Relaxed structures: Cmcm CrB(111) on P63/mmc Ti2AlC(0001)

7 cells of CrB(111) on 14 of Ti2AlC(0001), with [31-4] along [5-4-10]; the film is strained by +0.2% and −2.6% in the plane and +0.4% along its normal. The learned potential PET-MAD placed the film on the substrate, for up to three pairs of terminations. DFT then relaxed up to 6 Å on each side of the interface, with the rest of the substrate held and the rest of the film rigid, and the same atoms of each slab alone.

The interface (28 Al, 84 B, 28 C, 84 Cr and 56 Ti atoms), relaxed in r2SCAN+rVV10:
280
Lattice="-1.526 7.9293 0 -13.734 -2.6431 0 0 0 38.4" pbc="T T F"
Al -13.728 -0.883 7.259
Al -10.676 -0.883 7.259
Al -7.624 -0.883 7.259
Al -12.202 1.76 7.259
Al -9.15 1.76 7.259
Al -6.098 1.76 7.259
Al -3.046 1.76 7.259
Al -13.728 4.403 7.259
Al -10.676 4.403 7.259
Al -7.624 4.403 7.259
Al -4.572 4.403 7.259
Al -1.52 4.403 7.259
Al -6.098 7.046 7.259
Al -3.046 7.046 7.259
Ti -12.207 -1.763 9.492
Ti -9.155 -1.762 9.492
Ti -13.733 0.881 9.492
Ti -10.681 0.881 9.492
Ti -7.629 0.881 9.492
Ti -4.577 0.881 9.492
Ti -1.525 0.881 9.492
Ti -12.207 3.524 9.492
Ti -9.155 3.524 9.492
Ti -6.103 3.524 9.492
Ti -3.051 3.524 9.492
Ti -7.629 6.167 9.492
Ti -4.577 6.167 9.492
Ti -1.525 6.167 9.492
C -12.207 -0.001 10.655
C -9.155 -0.001 10.655
C -6.103 -0.001 10.655
C -3.051 -0.001 10.655
C -13.733 2.642 10.655
C -10.681 2.642 10.655
C -7.629 2.642 10.655
C -4.577 2.642 10.655
C -1.525 2.642 10.655
C -12.207 5.285 10.655
C -9.155 5.285 10.655
C -6.103 5.285 10.655
C -3.051 5.285 10.655
C -1.525 7.929 10.655
Ti -13.733 -0.882 11.802
Ti -10.681 -0.881 11.802
Ti -7.629 -0.882 11.802
Ti -4.577 -0.882 11.802
Ti -12.207 1.762 11.802
Ti -9.155 1.762 11.802
Ti -6.103 1.762 11.802
Ti -3.051 1.762 11.802
Ti -13.733 4.405 11.802
Ti -10.681 4.405 11.802
Ti -7.629 4.405 11.802
Ti -4.577 4.405 11.802
Ti -1.525 4.405 11.802
Ti -3.051 7.048 11.802
Al -12.208 -1.762 14.05
Al -9.156 -1.762 14.05
Al -13.734 0.881 14.05
Al -10.682 0.881 14.05
Al -7.63 0.881 14.05
Al -4.578 0.881 14.05
Al -1.526 0.881 14.05
Al -12.208 3.524 14.05
Al -9.156 3.524 14.05
Al -6.104 3.524 14.05
Al -3.052 3.524 14.05
Al -7.63 6.167 14.05
Al -4.578 6.167 14.05
Al -1.526 6.167 14.05
Ti -13.735 -0.901 16.307
Ti -10.67 -0.932 16.343
Ti -7.66 -0.885 16.328
Ti -4.564 -0.854 16.308
Ti -12.18 1.727 16.306
Ti -9.164 1.744 16.322
Ti -6.102 1.806 16.287
Ti -3.055 1.794 16.322
Ti -13.73 4.384 16.311
Ti -7.631 4.424 16.315
Ti -4.566 4.448 16.346
Ti -1.547 4.398 16.299
Ti -3.075 7.062 16.322
Ti -10.688 4.379 16.359
C -12.183 -0.057 17.441
C -6.109 0.032 17.397
C -0.022 -0.003 17.442
C -13.742 2.607 17.406
C -7.637 2.686 17.421
C -4.553 2.695 17.437
C -9.153 -0.028 17.5
C -3.075 0.032 17.465
C -10.678 2.599 17.469
C -1.54 2.643 17.468
C -12.216 5.22 17.489
C -9.169 5.283 17.513
C -6.091 5.332 17.456
C -3.057 5.315 17.477
Ti -13.71 0.84 18.536
Ti -7.597 0.958 18.578
Ti -4.634 0.965 18.589
Ti -9.15 3.496 18.646
Ti -6.082 3.555 18.605
Ti -7.616 6.226 18.555
Ti -1.52 6.182 18.572
Ti -12.229 -1.856 18.654
Ti -10.671 0.818 18.67
Ti -1.56 0.88 18.651
Ti -12.256 3.396 18.666
Ti -2.994 3.593 18.731
Ti -10.73 6.107 18.746
Ti -4.566 6.25 18.748
B -6.194 1.835 20.327
B -3.232 0.455 20.432
B -13.308 -0.232 20.498
B -9.519 1.717 20.455
B -12.209 4.785 20.483
B -2.293 5.368 20.499
B -8.56 6.535 20.581
Cr -14.171 1.695 20.828
Cr -4.143 2.34 20.827
B -5.881 3.48 20.77
Cr -10.477 3.562 20.828
Cr -6.741 5.379 20.85
Cr -11.481 -1.28 20.908
Cr -7.835 0.461 20.912
Cr -3.02 7.278 20.853
B -13.585 -1.838 21.003
B -8.804 4.898 21.003
Cr -5.372 -0.036 21.084
B -9.876 0.096 21.059
Cr -11.707 1.184 21.127
Cr -7.891 2.963 21.13
B -12.514 3.141 21.117
Cr -14.312 4.161 21.109
B -5.09 6.806 21.117
Cr -1.659 1.887 21.153
B -2.504 3.798 21.165
Cr -4.308 4.851 21.159
Cr -10.592 6.038 21.295
B -12.476 -2.128 22.506
B -5.056 1.626 22.512
B -11.38 2.799 22.514
B -1.346 3.535 22.528
B -7.67 4.637 22.527
B -3.961 6.534 22.516
B -8.771 -0.237 22.575
Cr -13.287 -0.216 22.679
Cr -3.263 0.513 22.663
Cr -9.588 1.674 22.685
Cr -12.205 4.7 22.704
Cr -2.176 5.434 22.692
Cr -8.473 6.539 22.727
Cr -5.853 3.537 22.79
Cr -10.793 -0.684 23.116
Cr -0.76 0.053 23.089
Cr -7.087 1.158 23.127
Cr -13.413 2.334 23.092
Cr -3.384 3.06 23.105
Cr -9.694 4.191 23.108
Cr -5.996 6.084 23.102
B -5.323 0.068 23.22
B -11.646 1.221 23.244
B -1.61 1.955 23.245
B -7.913 3.071 23.239
B -14.262 4.235 23.239
B -4.222 4.978 23.261
B -10.544 6.12 23.305
B -4.114 -0.202 24.503
B -10.438 0.945 24.52
B -0.406 1.689 24.511
B -6.742 2.809 24.537
B -13.059 3.959 24.516
B -3.021 4.71 24.519
B -9.338 5.84 24.537
Cr -12.378 -2.061 24.666
Cr -8.664 -0.173 24.692
Cr -4.965 1.699 24.67
Cr -11.29 2.848 24.666
Cr -1.258 3.593 24.669
Cr -7.579 4.719 24.672
Cr -3.874 6.619 24.668
Cr -6.167 -0.656 25.095
Cr -12.489 0.477 25.095
Cr -2.461 1.232 25.095
Cr -8.783 2.365 25.095
Cr -5.076 4.253 25.095
Cr -11.399 5.386 25.095
Cr -1.371 6.141 25.095
B -10.721 -0.638 25.257
B -0.693 0.118 25.257
B -7.015 1.25 25.257
B -13.337 2.383 25.257
B -3.309 3.138 25.257
B -9.631 4.271 25.257
B -5.925 6.159 25.257
B -9.522 -0.92 26.514
B -5.816 0.968 26.514
B -12.138 2.1 26.514
B -2.11 2.855 26.514
B -8.432 3.988 26.514
B -14.754 5.121 26.514
B -4.726 5.876 26.514
Cr -4.049 -0.147 26.676
Cr -10.371 0.985 26.676
Cr -0.343 1.741 26.676
Cr -6.665 2.873 26.676
Cr -12.987 4.006 26.676
Cr -2.959 4.761 26.676
Cr -9.281 5.894 26.676
Cr -11.578 -1.384 27.074
Cr -7.872 0.504 27.074
Cr -14.194 1.637 27.074
Cr -4.166 2.392 27.074
Cr -10.488 3.525 27.074
Cr -6.782 5.412 27.074
Cr -3.076 7.3 27.074
B -6.101 -0.606 27.232
B -12.423 0.527 27.232
B -2.395 1.282 27.232
B -8.717 2.415 27.232
B -5.011 4.303 27.232
B -11.333 5.435 27.232
B -1.305 6.191 27.232
B -4.909 -0.887 28.494
B -11.23 0.246 28.494
B -1.202 1.001 28.494
B -7.524 2.134 28.494
B -13.847 3.266 28.494
B -3.818 4.022 28.494
B -10.14 5.154 28.494
Cr -9.444 -0.859 28.677
Cr -5.738 1.029 28.677
Cr -12.06 2.161 28.677
Cr -2.032 2.917 28.677
Cr -8.354 4.049 28.677
Cr -14.676 5.182 28.677
Cr -4.648 5.937 28.677
Cr -13.285 -0.213 29.015
Cr -3.257 0.542 29.015
Cr -9.579 1.675 29.015
Cr -5.873 3.563 29.015
Cr -12.195 4.695 29.015
Cr -2.167 5.451 29.015
Cr -8.489 6.583 29.015
B -11.476 -1.322 29.218
B -7.77 0.566 29.218
B -14.092 1.699 29.218
B -4.064 2.454 29.218
B -10.386 3.587 29.218
B -6.68 5.475 29.218
B -2.974 7.362 29.218
Cr -4.845 -0.796 30.578
Cr -11.167 0.336 30.578
Cr -1.139 1.092 30.578
Cr -7.461 2.224 30.578
Cr -13.783 3.357 30.578
Cr -3.755 4.112 30.578
Cr -10.077 5.245 30.578
B -10.364 -1.614 30.716
B -6.659 0.274 30.716
B -12.98 1.407 30.716
B -2.953 2.162 30.716
B -9.274 3.295 30.716
B -5.569 5.182 30.716
B -1.863 7.07 30.716
Cr -12.416 -2.06 30.861
Cr -8.71 -0.172 30.861
Cr -5.004 1.716 30.861
Cr -11.326 2.849 30.861
Cr -1.298 3.604 30.861
Cr -7.62 4.737 30.861
Cr -3.914 6.625 30.861
B -13.276 -0.21 31.186
B -3.248 0.545 31.186
B -9.57 1.678 31.186
B -5.864 3.566 31.186
B -12.186 4.699 31.186
B -2.158 5.454 31.186
B -8.48 6.587 31.186

The strained slab of Cmcm CrB(111) alone (84 B and 84 Cr atoms), relaxed in r2SCAN+rVV10:
168
Lattice="-1.526 7.9293 0 -13.734 -2.6431 0 0 0 24" pbc="T T F"
B -6.957 -1.326 6.665
B -13.28 -0.193 6.665
B -3.251 0.562 6.665
B -9.573 1.695 6.665
B -5.867 3.583 6.665
B -12.189 4.716 6.665
B -2.161 5.471 6.665
Cr -11.508 -1.352 7.019
Cr -7.803 0.536 7.019
Cr -14.124 1.668 7.019
Cr -4.096 2.424 7.019
Cr -10.418 3.556 7.019
Cr -6.712 5.444 7.019
Cr -3.006 7.332 7.019
B -13.57 -1.821 7.1
B -9.864 0.067 7.1
B -6.158 1.955 7.1
B -12.48 3.088 7.1
B -2.452 3.843 7.1
B -8.774 4.976 7.1
B -5.068 6.864 7.1
Cr -5.344 0.009 7.287
Cr -11.666 1.141 7.287
Cr -1.638 1.897 7.287
Cr -7.96 3.029 7.287
Cr -14.282 4.162 7.287
Cr -4.254 4.917 7.287
Cr -10.576 6.05 7.287
B -12.467 -2.122 8.634
B -8.761 -0.234 8.634
B -5.055 1.654 8.634
B -11.377 2.787 8.634
B -1.349 3.542 8.634
B -7.671 4.675 8.634
B -3.965 6.562 8.634
Cr -13.269 -0.212 8.861
Cr -3.241 0.543 8.861
Cr -9.563 1.676 8.861
Cr -5.857 3.564 8.861
Cr -12.179 4.697 8.861
Cr -2.151 5.452 8.861
Cr -8.473 6.585 8.861
Cr -10.797 -0.694 9.175
Cr -0.769 0.061 9.175
Cr -7.091 1.194 9.175
Cr -13.413 2.327 9.175
Cr -3.385 3.082 9.175
Cr -9.707 4.215 9.175
Cr -6.001 6.103 9.175
B -5.308 0.089 9.376
B -11.63 1.222 9.376
B -1.602 1.977 9.376
B -7.924 3.11 9.376
B -14.246 4.242 9.376
B -4.218 4.998 9.376
B -10.54 6.13 9.376
B -4.114 -0.192 10.639
B -10.436 0.941 10.639
B -0.408 1.696 10.639
B -6.731 2.829 10.639
B -13.052 3.962 10.639
B -3.025 4.717 10.639
B -9.347 5.85 10.639
Cr -12.38 -2.059 10.786
Cr -8.674 -0.171 10.786
Cr -4.968 1.717 10.786
Cr -11.29 2.85 10.786
Cr -1.262 3.605 10.786
Cr -7.584 4.738 10.786
Cr -3.878 6.626 10.786
Cr -6.165 -0.651 11.21
Cr -12.487 0.482 11.21
Cr -2.459 1.237 11.21
Cr -8.781 2.37 11.21
Cr -5.075 4.258 11.21
Cr -11.397 5.391 11.21
Cr -1.369 6.146 11.21
B -10.72 -0.633 11.371
B -0.692 0.122 11.371
B -7.014 1.255 11.371
B -13.335 2.388 11.371
B -3.308 3.143 11.371
B -9.63 4.276 11.371
B -5.923 6.164 11.371
B -9.52 -0.916 12.628
B -5.814 0.972 12.628
B -12.136 2.105 12.628
B -2.108 2.86 12.628
B -8.43 3.993 12.628
B -14.752 5.126 12.628
B -4.724 5.881 12.628
Cr -4.048 -0.142 12.79
Cr -10.37 0.99 12.79
Cr -0.342 1.745 12.79
Cr -6.664 2.878 12.79
Cr -12.986 4.011 12.79
Cr -2.958 4.766 12.79
Cr -9.28 5.899 12.79
Cr -11.576 -1.379 13.188
Cr -7.87 0.509 13.188
Cr -14.192 1.641 13.188
Cr -4.164 2.397 13.188
Cr -10.486 3.529 13.188
Cr -6.78 5.417 13.188
Cr -3.074 7.305 13.188
B -6.099 -0.601 13.347
B -12.421 0.532 13.347
B -2.393 1.287 13.347
B -8.716 2.42 13.347
B -5.01 4.308 13.347
B -11.332 5.44 13.347
B -1.304 6.196 13.347
B -4.907 -0.882 14.609
B -11.229 0.251 14.609
B -1.201 1.006 14.609
B -7.523 2.138 14.609
B -13.845 3.271 14.609
B -3.817 4.026 14.609
B -10.139 5.159 14.609
Cr -9.443 -0.854 14.791
Cr -5.737 1.033 14.791
Cr -12.059 2.166 14.791
Cr -2.031 2.921 14.791
Cr -8.353 4.054 14.791
Cr -14.675 5.187 14.791
Cr -4.647 5.942 14.791
Cr -13.284 -0.208 15.13
Cr -3.256 0.547 15.13
Cr -9.578 1.679 15.13
Cr -5.872 3.567 15.13
Cr -12.194 4.7 15.13
Cr -2.166 5.455 15.13
Cr -8.488 6.588 15.13
B -11.475 -1.317 15.332
B -7.769 0.571 15.332
B -14.091 1.704 15.332
B -4.063 2.459 15.332
B -10.385 3.591 15.332
B -6.679 5.479 15.332
B -2.973 7.367 15.332
Cr -4.843 -0.792 16.693
Cr -11.165 0.341 16.693
Cr -1.137 1.097 16.693
Cr -7.459 2.229 16.693
Cr -13.781 3.362 16.693
Cr -3.753 4.117 16.693
Cr -10.075 5.25 16.693
B -10.363 -1.609 16.831
B -6.657 0.279 16.831
B -12.979 1.411 16.831
B -2.951 2.167 16.831
B -9.273 3.299 16.831
B -5.567 5.187 16.831
B -1.861 7.075 16.831
Cr -12.414 -2.055 16.975
Cr -8.708 -0.167 16.975
Cr -5.002 1.721 16.975
Cr -11.324 2.853 16.975
Cr -1.296 3.609 16.975
Cr -7.618 4.741 16.975
Cr -3.912 6.629 16.975
B -6.953 -1.338 17.301
B -13.275 -0.205 17.301
B -3.247 0.55 17.301
B -9.569 1.683 17.301
B -5.863 3.571 17.301
B -12.185 4.704 17.301
B -2.157 5.459 17.301
